Relaxed structures: Ibam Ba2ZnAs2(010) on F-43m BN(110)

2 cells of Ba2ZnAs2(010) on 9 of BN(110), with [001] along [1-11]; the film is strained by −3.6% and −4.4% in the plane and +2.9% along its normal. The learned potential PET-MAD placed the film on the substrate, for up to three pairs of terminations. DFT then relaxed up to 6 Å on each side of the interface, with the rest of the substrate held and the rest of the film rigid, and the same atoms of each slab alone.

The interface (32 As, 99 B, 32 Ba, 99 N and 16 Zn atoms), relaxed in r2SCAN+rVV10:
278
Lattice="-5.1061 3.6106 0 -7.6592 -10.8317 0 0 0 53.76" pbc="T T F"
N -11.489 -8.067 6.684
N -8.936 -8.067 6.684
N -6.383 -8.067 6.684
N -8.936 -4.456 6.684
N -6.383 -4.456 6.684
N -3.83 -4.456 6.684
N -6.383 -0.846 6.684
N -3.83 -0.846 6.684
N -1.277 -0.846 6.684
B -10.213 -7.411 6.903
B -7.66 -7.411 6.903
B -10.213 -3.8 6.903
B -7.66 -3.8 6.903
B -5.107 -3.8 6.903
B -7.66 -0.19 6.903
B -5.107 -0.19 6.903
B -2.554 -0.19 6.903
B -5.107 3.421 6.903
N -7.659 -9.908 7.925
B -8.936 -9.031 7.907
N -10.213 -6.298 7.925
N -7.659 -6.298 7.925
N -5.106 -6.298 7.925
B -11.489 -5.42 7.907
B -8.936 -5.42 7.907
B -6.383 -5.42 7.907
N -7.659 -2.687 7.925
N -5.106 -2.687 7.925
N -2.553 -2.687 7.925
B -8.936 -1.809 7.907
B -6.383 -1.809 7.907
B -3.83 -1.809 7.907
N -5.106 0.923 7.925
N -2.553 0.923 7.925
B -6.383 1.801 7.907
B -3.83 1.801 7.907
N -8.936 -8.125 9.232
N -6.383 -8.125 9.232
B -10.212 -7.225 9.248
B -7.659 -7.225 9.248
N -8.936 -4.515 9.232
N -6.383 -4.515 9.232
N -3.83 -4.515 9.232
B -10.212 -3.614 9.248
B -7.659 -3.614 9.248
B -5.106 -3.614 9.248
N -6.383 -0.904 9.232
N -3.83 -0.904 9.232
N -1.277 -0.904 9.232
B -7.659 -0.004 9.248
B -5.106 -0.004 9.248
B -2.553 -0.004 9.248
N -3.83 2.706 9.232
B -5.106 3.607 9.248
N -7.659 -9.929 10.5
B -8.936 -9.026 10.5
B -6.383 -9.026 10.5
N -10.212 -6.318 10.5
N -7.659 -6.319 10.5
N -5.106 -6.318 10.5
B -8.936 -5.416 10.5
B -6.383 -5.416 10.5
B -3.83 -5.416 10.5
N -7.659 -2.708 10.5
N -5.106 -2.708 10.5
N -2.553 -2.708 10.5
B -6.383 -1.805 10.5
B -3.83 -1.805 10.5
B -1.277 -1.805 10.5
N -5.106 0.903 10.5
N -2.553 0.903 10.5
B -3.83 1.805 10.5
N -8.936 -8.124 11.777
N -6.383 -8.124 11.777
B -10.212 -7.221 11.777
B -7.659 -7.221 11.777
B -5.106 -7.221 11.777
N -8.936 -4.513 11.777
N -6.383 -4.513 11.777
N -3.83 -4.513 11.777
B -7.659 -3.611 11.777
B -5.106 -3.611 11.777
B -2.553 -3.611 11.777
N -6.383 -0.903 11.777
N -3.83 -0.903 11.777
N -1.276 -0.903 11.777
B -5.106 0 11.777
B -2.553 0 11.777
B 0 0 11.777
N -3.83 2.708 11.777
N -7.659 -9.929 13.053
B -8.936 -9.026 13.053
B -6.383 -9.026 13.053
N -10.212 -6.318 13.053
N -7.659 -6.319 13.053
N -5.106 -6.318 13.053
B -8.936 -5.416 13.053
B -6.383 -5.416 13.053
B -3.83 -5.416 13.053
N -7.659 -2.708 13.053
N -5.106 -2.708 13.053
N -2.553 -2.708 13.053
B -6.383 -1.805 13.053
B -3.83 -1.805 13.053
B -1.277 -1.805 13.053
N -5.106 0.903 13.053
N -2.553 0.903 13.053
B -3.83 1.805 13.053
N -8.936 -8.124 14.33
N -6.383 -8.124 14.33
B -10.212 -7.221 14.33
B -7.659 -7.221 14.33
B -5.106 -7.221 14.33
N -8.936 -4.513 14.33
N -6.383 -4.513 14.33
N -3.83 -4.513 14.33
B -7.659 -3.611 14.33
B -5.106 -3.611 14.33
B -2.553 -3.611 14.33
N -6.383 -0.903 14.33
N -3.83 -0.903 14.33
N -1.276 -0.903 14.33
B -5.106 0 14.33
B -2.553 0 14.33
B 0 0 14.33
N -3.83 2.708 14.33
N -7.659 -9.929 15.606
B -8.936 -9.026 15.606
B -6.383 -9.026 15.606
N -10.212 -6.318 15.606
N -7.659 -6.319 15.606
N -5.106 -6.318 15.606
B -8.936 -5.416 15.606
B -6.383 -5.416 15.606
B -3.83 -5.416 15.606
N -7.659 -2.708 15.606
N -5.106 -2.708 15.606
N -2.553 -2.708 15.606
B -6.383 -1.805 15.606
B -3.83 -1.805 15.606
B -1.276 -1.805 15.606
N -5.106 0.903 15.606
N -2.553 0.903 15.606
B -3.83 1.805 15.606
N -8.934 -8.125 16.866
N -6.377 -8.127 16.88
B -10.215 -7.231 16.861
B -7.655 -7.232 16.861
N -8.932 -4.519 16.878
N -6.382 -4.521 16.884
N -3.831 -4.52 16.884
B -10.207 -3.618 16.874
B -7.658 -3.619 16.872
B -5.108 -3.622 16.878
N -6.382 -0.907 16.885
N -3.833 -0.904 16.882
N -1.281 -0.905 16.873
B -7.662 -0.01 16.864
B -5.107 -0.004 16.871
B -2.555 -0.003 16.864
N -3.835 2.705 16.874
B -5.109 3.604 16.865
N -7.658 -9.913 18.174
B -8.933 -9.029 18.194
N -10.212 -6.306 18.168
N -7.652 -6.316 18.171
N -5.099 -6.313 18.197
B -11.485 -5.426 18.197
B -8.932 -5.435 18.194
B -6.379 -5.433 18.207
N -7.657 -2.699 18.198
N -5.108 -2.699 18.207
N -2.561 -2.687 18.174
B -8.933 -1.817 18.219
B -6.381 -1.817 18.216
B -3.837 -1.807 18.211
B -1.284 -1.803 18.204
N -5.11 0.926 18.181
N -2.557 0.929 18.166
B -3.833 1.81 18.206
B -10.209 -7.416 19.188
B -7.665 -7.429 19.194
B -10.2 -3.81 19.245
B -7.662 -3.815 19.224
B -7.665 -0.176 19.183
B -5.111 -0.158 19.225
B -2.55 -0.165 19.183
B -5.116 3.426 19.209
B -5.104 -3.794 19.273
N -11.491 -8.056 19.437
N -8.938 -8.072 19.409
N -8.927 -4.501 19.431
N -6.39 -0.832 19.445
N -3.83 -0.825 19.444
N -1.293 -0.837 19.425
N -6.381 -8.083 19.462
N -6.386 -4.485 19.453
N -3.817 -4.462 19.451
Ba -7.047 -5.758 22.156
Ba -11.241 -6.329 22.251
Ba -7.405 -0.953 22.277
Ba -3.196 -0.504 22.371
As -9.343 -3.607 22.926
As -5.149 -3.138 22.94
As -8.941 -8.564 22.993
As -5.45 1.739 23.011
Zn -4.706 -5.196 24.355
Zn -7.244 -3.389 24.365
Zn -0.8 0.221 24.398
Zn -3.362 2.027 24.39
As -7.744 -1.388 25.842
As -11.534 -6.822 25.886
As -6.733 -5.361 25.857
As -2.862 0.013 25.88
Ba -8.575 -8.036 26.305
Ba -9.689 -4.138 26.289
Ba -4.779 -2.631 26.301
Ba -5.829 1.246 26.313
Ba -11.567 -6.845 29.309
Ba -6.69 -5.355 29.311
Ba -7.738 -1.429 29.309
Ba -2.86 0.061 29.311
As -8.624 -8.109 29.79
As -9.631 -4.092 29.784
As -4.795 -2.693 29.79
As -5.802 1.324 29.784
Zn -6.569 -7.907 31.272
Zn -9.127 -6.097 31.266
Zn -2.739 -2.491 31.272
Zn -5.298 -0.682 31.266
As -7.077 -5.897 32.75
As -3.247 -0.481 32.75
As -11.176 -6.304 32.751
As -7.347 -0.889 32.751
Ba -9.012 -8.65 33.224
Ba -9.239 -3.548 33.229
Ba -5.183 -3.234 33.224
Ba -5.41 1.868 33.229
Ba -11.158 -6.258 36.221
Ba -7.099 -5.942 36.219
Ba -7.328 -0.842 36.221
Ba -3.27 -0.526 36.219
As -8.993 -8.605 36.693
As -9.263 -3.596 36.699
As -5.163 -3.189 36.693
As -5.433 1.82 36.699
Zn -4.659 -5.195 38.176
Zn -7.207 -3.394 38.182
Zn -0.83 0.221 38.176
Zn -3.378 2.022 38.182
As -11.544 -6.8 39.66
As -6.708 -5.402 39.66
As -7.715 -1.384 39.66
As -2.879 0.014 39.66
Ba -8.601 -8.062 40.139
Ba -9.651 -4.137 40.133
Ba -4.772 -2.646 40.139
Ba -5.821 1.279 40.133
Ba -11.577 -6.842 43.071
Ba -6.684 -5.347 43.07
Ba -7.747 -1.426 43.071
Ba -2.855 0.069 43.07
As -8.64 -8.108 43.591
As -9.62 -4.086 43.582
As -4.811 -2.692 43.591
As -5.79 1.33 43.582
Zn -6.571 -7.897 45.014
Zn -9.128 -6.092 45.017
Zn -2.742 -2.482 45.014
Zn -5.298 -0.676 45.017
As -11.201 -6.314 46.483
As -7.06 -5.876 46.486
As -7.371 -0.898 46.483
As -3.23 -0.46 46.486
Ba -8.962 -8.561 47.014
Ba -9.299 -3.627 47.02
Ba -5.132 -3.146 47.014
Ba -5.469 1.789 47.02

The strained slab of Ibam Ba2ZnAs2(010) alone (32 As, 32 Ba and 16 Zn atoms), relaxed in r2SCAN+rVV10:
80
Lattice="-5.1061 3.6106 0 -7.6592 -10.8317 0 0 0 38.4" pbc="T T F"
Ba -11.207 -6.29 6.928
Ba -7.059 -5.837 6.936
Ba -7.378 -0.873 6.928
Ba -3.228 -0.422 6.935
As -8.956 -8.525 7.445
As -9.306 -3.6 7.445
As -5.128 -3.107 7.446
As -5.475 1.815 7.445
Zn -4.664 -5.159 8.891
Zn -7.215 -3.352 8.892
Zn -0.832 0.255 8.891
Zn -3.384 2.062 8.891
As -11.536 -6.762 10.338
As -6.723 -5.368 10.339
As -7.708 -1.345 10.338
As -2.892 0.047 10.339
Ba -8.595 -8.024 10.82
Ba -9.661 -4.113 10.81
Ba -4.766 -2.607 10.819
Ba -5.83 1.302 10.81
Ba -11.541 -6.848 13.796
Ba -6.664 -5.359 13.797
Ba -7.711 -1.432 13.796
Ba -2.834 0.057 13.797
As -8.598 -8.113 14.276
As -9.605 -4.095 14.27
As -4.768 -2.697 14.276
As -5.775 1.32 14.27
Zn -6.542 -7.91 15.759
Zn -9.101 -6.101 15.752
Zn -2.713 -2.494 15.759
Zn -5.271 -0.685 15.752
As -11.15 -6.308 17.237
As -7.05 -5.901 17.236
As -7.32 -0.892 17.237
As -3.22 -0.485 17.236
Ba -8.986 -8.653 17.71
Ba -9.213 -3.552 17.715
Ba -5.156 -3.237 17.71
Ba -5.383 1.864 17.715
Ba -11.132 -6.261 20.707
Ba -7.073 -5.946 20.705
Ba -7.302 -0.845 20.707
Ba -3.243 -0.53 20.705
As -8.967 -8.609 21.18
As -9.236 -3.599 21.185
As -5.137 -3.193 21.18
As -5.407 1.816 21.185
Zn -4.633 -5.198 22.662
Zn -7.181 -3.397 22.668
Zn -0.803 0.218 22.662
Zn -3.351 2.019 22.668
As -11.518 -6.803 24.146
As -6.682 -5.405 24.147
As -7.688 -1.387 24.146
As -2.852 0.011 24.147
Ba -8.575 -8.065 24.625
Ba -9.624 -4.14 24.619
Ba -4.745 -2.649 24.625
Ba -5.795 1.276 24.619
Ba -11.551 -6.845 27.558
Ba -6.658 -5.35 27.556
Ba -7.721 -1.43 27.558
Ba -2.829 0.065 27.556
As -8.614 -8.111 28.077
As -9.594 -4.089 28.069
As -4.784 -2.695 28.077
As -5.764 1.327 28.069
Zn -6.545 -7.901 29.5
Zn -9.102 -6.095 29.503
Zn -2.715 -2.485 29.5
Zn -5.272 -0.68 29.503
As -11.174 -6.317 30.969
As -7.033 -5.879 30.972
As -7.345 -0.901 30.969
As -3.204 -0.463 30.972
Ba -8.935 -8.565 31.5
Ba -9.272 -3.63 31.506
Ba -5.106 -3.149 31.5
Ba -5.443 1.786 31.506
